Relaxed crystal structures

NaPbP (P63mc), relaxed in r2SCAN:
{"group": "P6_3mc", "cell": {"a": 4.072, "c": 11.362}, "sites": [["Na", "2b", "1/3", "2/3", 0], ["P", "2b", "1/3", "2/3", 0.6471], ["Pb", "2a", 0, 0, 0.2681]]}
